Relaxed structures: P63/mmc Ti2AlN(0001) on P63mc CdSe(0001)B

9 cells of Ti2AlN(0001) on 4 of CdSe(0001)B, with [2-1-10] along [11-20]; the film is strained by −3.0% and −3.0% in the plane and +1.8% along its normal. The learned potential PET-MAD placed the film on the substrate, for up to three pairs of terminations. DFT then relaxed up to 6 Å on each side of the interface, with the rest of the substrate held and the rest of the film rigid, and the same atoms of each slab alone.

The interface (18 Al, 28 Cd, 18 N, 28 Se and 36 Ti atoms), relaxed in r2SCAN+rVV10:
128
Lattice="8.6569 0 0 4.3285 7.4971 0 0 0 51.2" pbc="T T F"
Se 6.383 1.331 6.564
Cd 6.482 1.27 8.967
Cd 2.161 1.371 10.459
Cd 4.221 4.948 10.466
Cd 8.777 4.93 10.456
Se 6.501 6.246 10.538
Se 4.492 2.409 10.589
Se 8.476 2.395 10.577
Se 10.818 6.468 10.573
Cd 4.355 2.484 13.27
Cd 8.631 2.483 13.265
Cd 6.494 6.247 13.251
Cd 10.822 6.278 13.262
Se 2.164 1.25 14.099
Se 6.493 1.25 14.099
Se 4.329 4.998 14.099
Se 8.657 4.998 14.099
Cd 2.164 1.25 16.752
Cd 6.493 1.25 16.752
Cd 4.329 4.998 16.752
Cd 8.657 4.998 16.752
Se 4.329 2.499 17.624
Se 8.657 2.499 17.624
Se 6.493 6.248 17.624
Se 10.821 6.248 17.624
Cd 4.329 2.499 20.276
Cd 8.657 2.499 20.276
Cd 6.493 6.248 20.276
Cd 10.821 6.248 20.276
Se 2.164 1.25 21.148
Se 6.493 1.25 21.148
Se 4.329 4.998 21.148
Se 8.657 4.998 21.148
Cd 2.164 1.25 23.8
Cd 6.493 1.25 23.8
Cd 4.329 4.998 23.8
Cd 8.657 4.998 23.8
Se 4.329 2.499 24.672
Se 8.657 2.499 24.672
Se 6.493 6.248 24.672
Se 10.821 6.248 24.672
Cd 4.332 2.581 27.34
Cd 6.426 6.168 27.335
Cd 10.674 6.332 27.26
Cd 8.753 2.425 27.388
Se 4.159 5.09 28.139
Se 2.288 1.156 28.198
Se 6.493 1.293 28.187
Se 8.632 4.955 28.177
Cd 2.971 0.697 30.723
Cd 3.383 5.58 30.697
Cd 6.388 0.694 30.77
Cd 9.124 5.374 30.755
Se 6.214 5.638 31.142
Se 4.537 3.001 31.159
Se 9.054 2.268 31.261
Ti 4.737 1.403 33.138
Ti 6.164 3.916 33.074
Ti 7.631 6.429 33.123
Ti 10.54 6.405 33.111
Ti 1.862 1.43 33.228
Ti 7.637 1.415 33.231
Ti 3.322 3.932 33.18
Ti 9.087 3.918 33.23
Ti 4.755 6.399 33.181
N 7.63 3.087 34.349
N 0.427 0.58 34.361
N 3.308 0.58 34.376
N 6.182 0.569 34.355
N 1.867 3.084 34.367
N 4.745 3.078 34.364
N 3.31 5.588 34.368
N 6.193 5.576 34.355
N 9.08 5.597 34.353
Ti 6.191 2.253 35.539
Ti 7.626 4.744 35.534
Ti 10.527 4.753 35.549
Ti 9.08 7.246 35.52
Ti 11.96 7.242 35.549
Ti 3.305 2.251 35.564
Ti 9.074 2.251 35.572
Ti 4.756 4.742 35.556
Ti 6.191 7.243 35.555
Al 1.864 1.415 37.815
Al 4.749 1.415 37.815
Al 7.635 1.415 37.815
Al 3.306 3.914 37.815
Al 6.192 3.914 37.815
Al 9.078 3.914 37.815
Al 4.749 6.413 37.815
Al 7.635 6.413 37.815
Al 10.521 6.413 37.815
Ti 3.306 2.248 40.048
Ti 6.191 2.248 40.048
Ti 9.077 2.248 40.048
Ti 4.749 4.747 40.048
Ti 7.634 4.747 40.048
Ti 10.52 4.747 40.048
Ti 6.191 7.246 40.048
Ti 9.077 7.246 40.048
Ti 11.963 7.246 40.048
N 0.42 0.583 41.243
N 3.306 0.583 41.243
N 6.191 0.583 41.243
N 1.863 3.082 41.243
N 4.749 3.082 41.243
N 7.634 3.082 41.243
N 3.306 5.581 41.243
N 6.191 5.581 41.243
N 9.077 5.581 41.243
Ti 1.864 1.414 42.438
Ti 4.75 1.414 42.438
Ti 7.635 1.414 42.438
Ti 3.307 3.913 42.438
Ti 6.192 3.913 42.438
Ti 9.078 3.913 42.438
Ti 4.75 6.412 42.438
Ti 7.635 6.412 42.438
Ti 10.521 6.412 42.438
Al 3.307 2.244 44.687
Al 6.192 2.244 44.687
Al 9.078 2.244 44.687
Al 4.75 4.743 44.687
Al 7.635 4.743 44.687
Al 10.521 4.743 44.687
Al 6.192 7.242 44.687
Al 9.078 7.242 44.687
Al 11.964 7.242 44.687

The strained slab of P63/mmc Ti2AlN(0001) alone (18 Al, 18 N and 36 Ti atoms), relaxed in r2SCAN+rVV10:
72
Lattice="8.6569 0 0 4.3285 7.4971 0 0 0 25.6" pbc="T T F"
Ti 1.866 1.418 7.052
Ti 4.751 1.418 7.052
Ti 7.637 1.418 7.052
Ti 3.309 3.917 7.052
Ti 6.194 3.917 7.052
Ti 9.08 3.917 7.052
Ti 4.751 6.416 7.052
Ti 7.637 6.416 7.052
Ti 10.523 6.416 7.052
N 0.414 0.58 8.223
N 3.299 0.58 8.223
N 6.185 0.58 8.223
N 1.856 3.079 8.223
N 4.742 3.079 8.223
N 7.628 3.079 8.223
N 3.299 5.578 8.223
N 6.185 5.578 8.223
N 9.071 5.578 8.223
Ti 3.295 2.243 9.413
Ti 6.18 2.243 9.413
Ti 9.066 2.243 9.413
Ti 4.738 4.742 9.413
Ti 7.623 4.742 9.413
Ti 10.509 4.742 9.413
Ti 6.18 7.241 9.413
Ti 9.066 7.241 9.413
Ti 11.952 7.241 9.413
Al 1.86 1.415 11.681
Al 4.745 1.415 11.681
Al 7.631 1.415 11.681
Al 3.302 3.914 11.681
Al 6.188 3.914 11.681
Al 9.074 3.914 11.681
Al 4.745 6.413 11.681
Al 7.631 6.413 11.681
Al 10.516 6.413 11.681
Ti 3.302 2.248 13.915
Ti 6.187 2.248 13.915
Ti 9.073 2.248 13.915
Ti 4.745 4.747 13.915
Ti 7.63 4.747 13.915
Ti 10.516 4.747 13.915
Ti 6.187 7.246 13.915
Ti 9.073 7.246 13.915
Ti 11.959 7.246 13.915
N 0.416 0.583 15.109
N 3.302 0.583 15.109
N 6.187 0.583 15.109
N 1.859 3.082 15.109
N 4.745 3.082 15.109
N 7.63 3.082 15.109
N 3.302 5.581 15.109
N 6.187 5.581 15.109
N 9.073 5.581 15.109
Ti 1.86 1.414 16.304
Ti 4.746 1.414 16.304
Ti 7.631 1.414 16.304
Ti 3.303 3.913 16.304
Ti 6.188 3.913 16.304
Ti 9.074 3.913 16.304
Ti 4.746 6.412 16.304
Ti 7.631 6.412 16.304
Ti 10.517 6.412 16.304
Al 3.303 2.244 18.553
Al 6.188 2.244 18.553
Al 9.074 2.244 18.553
Al 4.745 4.743 18.553
Al 7.631 4.743 18.553
Al 10.517 4.743 18.553
Al 6.188 7.242 18.553
Al 9.074 7.242 18.553
Al 11.96 7.242 18.553

The interface (18 Al, 28 Cd, 18 N, 28 Se and 36 Ti atoms), relaxed in r2SCAN+rVV10:
128
Lattice="8.6569 0 0 4.3285 7.4971 0 0 0 50.4" pbc="T T F"
Se 6.492 0.997 7.494
Se 2.164 1.26 7.532
Cd 4.493 2.607 7.503
Cd 8.494 2.604 7.506
Se 4.094 5.141 7.503
Se 8.878 5.14 7.502
Cd 6.485 6.068 7.509
Cd 6.494 1.196 10.125
Cd 4.28 5.027 10.134
Cd 8.703 5.027 10.133
Cd 2.165 1.254 10.207
Se 4.347 2.511 11.038
Se 8.636 2.511 11.037
Se 6.49 6.231 11.038
Se 10.819 6.251 11.103
Cd 4.329 2.499 13.703
Cd 8.657 2.499 13.703
Cd 6.493 6.248 13.703
Cd 10.821 6.248 13.703
Se 2.164 1.25 14.575
Se 6.493 1.25 14.575
Se 4.329 4.998 14.575
Se 8.657 4.998 14.575
Cd 2.164 1.25 17.228
Cd 6.493 1.25 17.228
Cd 4.329 4.998 17.228
Cd 8.657 4.998 17.228
Se 4.329 2.499 18.099
Se 8.657 2.499 18.099
Se 6.493 6.248 18.099
Se 10.821 6.248 18.099
Cd 4.329 2.499 20.752
Cd 8.657 2.499 20.752
Cd 6.493 6.248 20.752
Cd 10.821 6.248 20.752
Se 2.164 1.25 21.624
Se 6.493 1.25 21.624
Se 4.329 4.998 21.624
Se 8.657 4.998 21.624
Cd 2.164 1.25 24.276
Cd 6.493 1.25 24.276
Cd 4.329 4.998 24.276
Cd 8.657 4.998 24.276
Se 4.329 2.375 25.004
Se 6.57 6.305 25.124
Se 10.737 6.31 25.141
Se 8.655 2.506 25.468
Se 4.318 4.789 27.081
Cd 4.329 2.263 27.651
Cd 6.517 6.296 27.779
Cd 10.813 6.29 27.804
Cd 8.656 2.577 29.019
Se 2.508 1.145 29.259
Se 6.147 1.138 29.267
Se 8.662 5.476 29.258
Cd 4.362 5.247 29.472
Ti 4.326 1.787 31.311
Ti 7.178 6.743 31.268
Ti 10.127 6.748 31.278
Ti 1.439 1.768 31.465
Ti 7.216 1.772 31.464
Ti 2.866 4.259 31.515
Ti 5.79 4.262 31.529
Ti 8.653 4.264 31.461
Ti 4.327 6.801 31.565
N 2.902 0.92 32.568
N 5.747 0.92 32.567
N 4.322 3.418 32.635
N 5.779 5.939 32.648
N 11.523 5.936 32.645
N 8.652 5.955 32.567
N 8.653 0.954 32.676
N 7.219 3.429 32.66
N 10.087 3.429 32.656
Ti 1.468 0.103 33.821
Ti 4.323 0.101 33.759
Ti 7.181 0.103 33.818
Ti 2.888 2.582 33.815
Ti 5.755 2.581 33.813
Ti 8.653 2.606 33.826
Ti 4.322 5.095 33.841
Ti 7.221 5.12 33.814
Ti 10.082 5.114 33.811
Al 1.44 1.768 36.08
Al 4.326 1.768 36.08
Al 7.211 1.768 36.08
Al 2.883 4.267 36.08
Al 5.769 4.267 36.08
Al 8.654 4.267 36.08
Al 4.326 6.766 36.08
Al 7.211 6.766 36.08
Al 10.097 6.766 36.08
Ti 1.439 0.102 38.314
Ti 4.325 0.102 38.314
Ti 7.211 0.102 38.314
Ti 2.882 2.601 38.314
Ti 5.768 2.601 38.314
Ti 8.653 2.601 38.314
Ti 4.325 5.1 38.314
Ti 7.211 5.1 38.314
Ti 10.096 5.1 38.314
N 2.882 0.936 39.508
N 5.768 0.936 39.508
N 8.654 0.936 39.508
N 4.325 3.435 39.508
N 7.211 3.435 39.508
N 10.096 3.435 39.508
N 5.768 5.934 39.508
N 8.654 5.934 39.508
N 11.539 5.934 39.508
Ti 1.44 1.767 40.703
Ti 4.326 1.767 40.703
Ti 7.212 1.767 40.703
Ti 2.883 4.266 40.703
Ti 5.769 4.266 40.703
Ti 8.655 4.266 40.703
Ti 4.326 6.765 40.703
Ti 7.212 6.765 40.703
Ti 10.097 6.765 40.703
Al 1.44 0.098 42.952
Al 4.326 0.098 42.952
Al 7.212 0.098 42.952
Al 2.883 2.597 42.952
Al 5.769 2.597 42.952
Al 8.654 2.597 42.952
Al 4.326 5.096 42.952
Al 7.212 5.096 42.952
Al 10.097 5.096 42.952
